Relaxed structures: P42/mnm IrO2(101) on P63mc MgTe(10-10)

4 cells of IrO2(101) on 3 of MgTe(10-10), with [010] along [1-210]; the film is strained by +1.9% and +1.9% in the plane and −1.5% along its normal. The learned potential PET-MAD placed the film on the substrate, for up to three pairs of terminations. DFT then relaxed up to 6 Å on each side of the interface, with the rest of the substrate held and the rest of the film rigid, and the same atoms of each slab alone.

The interface (40 Ir, 30 Mg, 80 O and 30 Te atoms), relaxed in r2SCAN+rVV10:
180
Lattice="4.5544 0 0 0 22.3084 0 0 0 43.2" pbc="T T F"
Te 4.552 4.424 6.781
Te 4.552 11.861 6.781
Te 4.552 19.297 6.781
Mg 0.001 6.939 7.641
Mg 0.001 14.375 7.641
Mg 0.001 21.811 7.641
Mg 2.276 3.749 8.204
Mg 2.276 11.185 8.204
Mg 2.276 18.621 8.204
Te 2.28 0.881 8.338
Te 2.28 8.317 8.338
Te 2.28 15.753 8.338
Te 2.277 4.636 10.908
Te 2.277 12.072 10.908
Te 2.277 19.508 10.908
Mg 2.276 7.42 11
Mg 2.276 14.856 11
Mg 2.276 22.292 11
Te 0 0.947 12.253
Mg 0 3.738 12.253
Te 0 8.383 12.253
Mg 0 11.174 12.253
Te 0 15.819 12.253
Mg 0 18.61 12.253
Mg 0 0.02 14.883
Te 0 4.665 14.883
Mg 0 7.456 14.883
Te 0 12.101 14.883
Mg 0 14.892 14.883
Te 0 19.537 14.883
Te 2.277 0.947 16.198
Mg 2.277 3.738 16.198
Te 2.277 8.383 16.198
Mg 2.277 11.174 16.198
Te 2.277 15.819 16.198
Mg 2.277 18.61 16.198
Mg 2.277 0.02 18.827
Te 2.277 4.665 18.827
Mg 2.277 7.456 18.827
Te 2.277 12.101 18.827
Mg 2.277 14.892 18.827
Te 2.277 19.537 18.827
Te 0.012 15.898 19.937
Te 0.043 0.972 20.129
Mg 4.53 18.635 20.125
Mg 4.539 11.084 20.152
Mg 0.029 3.777 20.255
Te 0.005 8.314 20.278
Te 3.362 12.81 22.313
Te 1.665 5.24 22.443
Te 3.539 19.922 22.561
Mg 0.303 15.072 22.674
Mg 0.066 0.173 22.916
Te 2.572 16.416 23.046
Te 2.412 1.769 23.229
Mg 0.604 7.687 23.248
Te 2.766 9.518 23.405
Mg 1.312 18.738 23.644
Mg 3.638 4.565 24.058
Mg 1.56 12.808 24.261
O 4.424 6.277 24.617
O 0.676 14.527 24.612
O 0.463 3.361 24.688
O 0.236 17.47 24.73
O 0.119 11.601 24.754
O 0.082 0.531 24.875
O 0.546 8.832 24.947
O 0.795 20.139 24.898
Ir 1.337 5.039 25.394
Ir 3.826 13.309 25.449
Ir 3.716 2.155 25.518
Ir 1.564 16.201 25.462
Ir 3.843 19.028 25.511
Ir 3.583 7.841 25.581
Ir 1.442 10.43 25.57
Ir 1.506 21.773 25.634
O 2.856 3.873 26.189
O 2.168 6.669 26.22
O 2.301 12.166 26.217
O 2.936 14.982 26.21
O 2.397 17.812 26.267
O 2.962 20.64 26.295
O 2.33 1.073 26.365
O 2.822 9.396 26.432
O 0.064 2.433 27.332
O 0.593 5.178 27.304
O 0.03 13.556 27.314
O 0.628 16.337 27.317
O 4.496 7.894 27.427
O 0.551 10.776 27.375
O 0.019 19.104 27.372
O 0.646 21.913 27.412
Ir 3.725 4.065 28.05
Ir 3.746 15.21 28.038
Ir 1.462 1.295 28.112
Ir 1.429 6.82 28.062
Ir 3.715 9.617 28.14
Ir 1.446 12.417 28.064
Ir 1.485 17.986 28.061
Ir 3.744 20.781 28.094
O 2.886 0.135 28.847
O 2.318 2.934 28.837
O 2.88 5.708 28.815
O 2.862 11.284 28.845
O 2.316 14.073 28.812
O 2.896 16.851 28.822
O 2.318 19.647 28.834
O 2.291 8.469 28.852
O 0.034 4.269 29.845
O 0.031 15.421 29.845
O 0.595 1.491 29.873
O 0.623 7.037 29.874
O 0.038 9.845 29.884
O 0.597 12.642 29.854
O 0.612 18.2 29.851
O 0.03 20.993 29.881
Ir 3.735 0.345 30.613
Ir 1.459 3.133 30.613
Ir 3.735 5.923 30.613
Ir 1.459 8.71 30.613
Ir 3.735 11.5 30.613
Ir 1.459 14.287 30.613
Ir 3.735 17.077 30.613
Ir 1.459 19.864 30.613
O 2.885 2.007 31.372
O 2.308 4.795 31.37
O 2.885 7.584 31.372
O 2.308 10.373 31.37
O 2.885 13.161 31.372
O 2.308 15.95 31.37
O 2.885 18.739 31.372
O 2.308 21.527 31.37
O 0.033 0.566 32.398
O 0.605 3.355 32.399
O 0.033 6.143 32.398
O 0.605 8.932 32.399
O 0.033 11.72 32.398
O 0.605 14.509 32.399
O 0.033 17.297 32.398
O 0.605 20.086 32.399
Ir 3.758 2.225 33.169
Ir 1.434 5.012 33.169
Ir 3.758 7.802 33.169
Ir 1.434 10.589 33.169
Ir 3.758 13.379 33.169
Ir 1.434 16.166 33.169
Ir 3.758 18.956 33.169
Ir 1.434 21.744 33.169
O 2.296 1.102 33.89
O 2.897 3.892 33.89
O 2.296 6.679 33.89
O 2.897 9.469 33.89
O 2.296 12.256 33.89
O 2.897 15.046 33.89
O 2.296 17.834 33.89
O 2.897 20.623 33.89
O 0.067 2.486 34.953
O 0.568 5.274 34.952
O 0.067 8.063 34.953
O 0.568 10.851 34.952
O 0.067 13.641 34.953
O 0.568 16.429 34.952
O 0.067 19.218 34.953
O 0.568 22.006 34.952
Ir 1.582 1.377 35.68
Ir 3.609 4.164 35.68
Ir 1.582 6.955 35.68
Ir 3.609 9.741 35.68
Ir 1.582 12.532 35.68
Ir 3.609 15.319 35.68
Ir 1.582 18.109 35.68
Ir 3.609 20.896 35.68
O 2.836 0.143 36.444
O 2.348 2.933 36.446
O 2.836 5.72 36.444
O 2.348 8.511 36.446
O 2.836 11.297 36.444
O 2.348 14.088 36.446
O 2.836 16.874 36.444
O 2.348 19.665 36.446

The strained slab of P42/mnm IrO2(101) alone (40 Ir and 80 O atoms), relaxed in r2SCAN+rVV10:
120
Lattice="4.5544 0 0 0 22.3084 0 0 0 25.6" pbc="T T F"
O 0.097 0.562 7.03
O 0.559 3.351 7.03
O 0.096 6.139 7.03
O 0.559 8.928 7.031
O 0.097 11.716 7.03
O 0.559 14.505 7.031
O 0.097 17.294 7.03
O 0.559 20.082 7.03
Ir 3.858 2.105 7.76
Ir 1.352 4.894 7.76
Ir 3.858 7.682 7.76
Ir 1.352 10.471 7.76
Ir 3.858 13.259 7.76
Ir 1.352 16.048 7.76
Ir 3.858 18.836 7.76
Ir 1.352 21.625 7.76
O 2.361 0.986 8.471
O 2.849 3.775 8.472
O 2.361 6.564 8.472
O 2.849 9.352 8.472
O 2.361 12.141 8.472
O 2.849 14.929 8.472
O 2.361 17.718 8.471
O 2.849 20.506 8.472
O 0.043 2.408 9.548
O 0.613 5.196 9.548
O 0.043 7.985 9.547
O 0.613 10.773 9.547
O 0.043 13.562 9.548
O 0.613 16.35 9.548
O 0.042 19.139 9.547
O 0.614 21.927 9.547
Ir 1.491 1.26 10.258
Ir 3.719 4.049 10.258
Ir 1.491 6.837 10.258
Ir 3.719 9.626 10.258
Ir 1.491 12.414 10.258
Ir 3.719 15.203 10.258
Ir 1.491 17.992 10.258
Ir 3.72 20.78 10.258
O 2.884 0.121 11.029
O 2.327 2.909 11.029
O 2.884 5.698 11.029
O 2.327 8.486 11.029
O 2.884 11.275 11.029
O 2.326 14.063 11.029
O 2.884 16.853 11.029
O 2.327 19.64 11.029
O 0.613 1.484 12.046
O 0.044 4.273 12.046
O 0.613 7.061 12.046
O 0.044 9.85 12.046
O 0.613 12.638 12.046
O 0.044 15.427 12.046
O 0.613 18.215 12.046
O 0.044 21.004 12.047
Ir 3.744 0.348 12.801
Ir 1.468 3.135 12.801
Ir 3.744 5.925 12.801
Ir 1.468 8.712 12.801
Ir 3.744 11.502 12.801
Ir 1.468 14.289 12.801
Ir 3.744 17.079 12.801
Ir 1.468 19.866 12.801
O 2.894 2.01 13.56
O 2.317 4.798 13.559
O 2.894 7.587 13.56
O 2.317 10.375 13.559
O 2.894 13.164 13.56
O 2.317 15.952 13.559
O 2.894 18.741 13.56
O 2.317 21.529 13.559
O 0.042 0.569 14.586
O 0.614 3.357 14.587
O 0.042 6.146 14.586
O 0.614 8.934 14.587
O 0.042 11.723 14.586
O 0.614 14.511 14.587
O 0.042 17.3 14.586
O 0.614 20.089 14.587
Ir 3.767 2.227 15.357
Ir 1.443 5.015 15.357
Ir 3.767 7.804 15.357
Ir 1.443 10.592 15.357
Ir 3.767 13.381 15.357
Ir 1.443 16.169 15.357
Ir 3.767 18.958 15.357
Ir 1.443 21.746 15.357
O 2.305 1.105 16.078
O 2.906 3.894 16.078
O 2.305 6.682 16.078
O 2.906 9.471 16.078
O 2.305 12.259 16.078
O 2.906 15.048 16.078
O 2.305 17.836 16.078
O 2.906 20.625 16.078
O 0.076 2.489 17.141
O 0.577 5.277 17.14
O 0.076 8.066 17.141
O 0.577 10.854 17.14
O 0.076 13.643 17.141
O 0.577 16.431 17.14
O 0.076 19.22 17.141
O 0.577 22.008 17.14
Ir 1.591 1.38 17.868
Ir 3.618 4.167 17.869
Ir 1.591 6.957 17.868
Ir 3.618 9.744 17.869
Ir 1.591 12.534 17.868
Ir 3.618 15.321 17.869
Ir 1.591 18.111 17.868
Ir 3.618 20.898 17.869
O 2.845 0.145 18.633
O 2.357 2.936 18.634
O 2.845 5.722 18.633
O 2.357 8.513 18.634
O 2.845 11.3 18.633
O 2.357 14.09 18.634
O 2.845 16.877 18.633
O 2.357 19.667 18.634
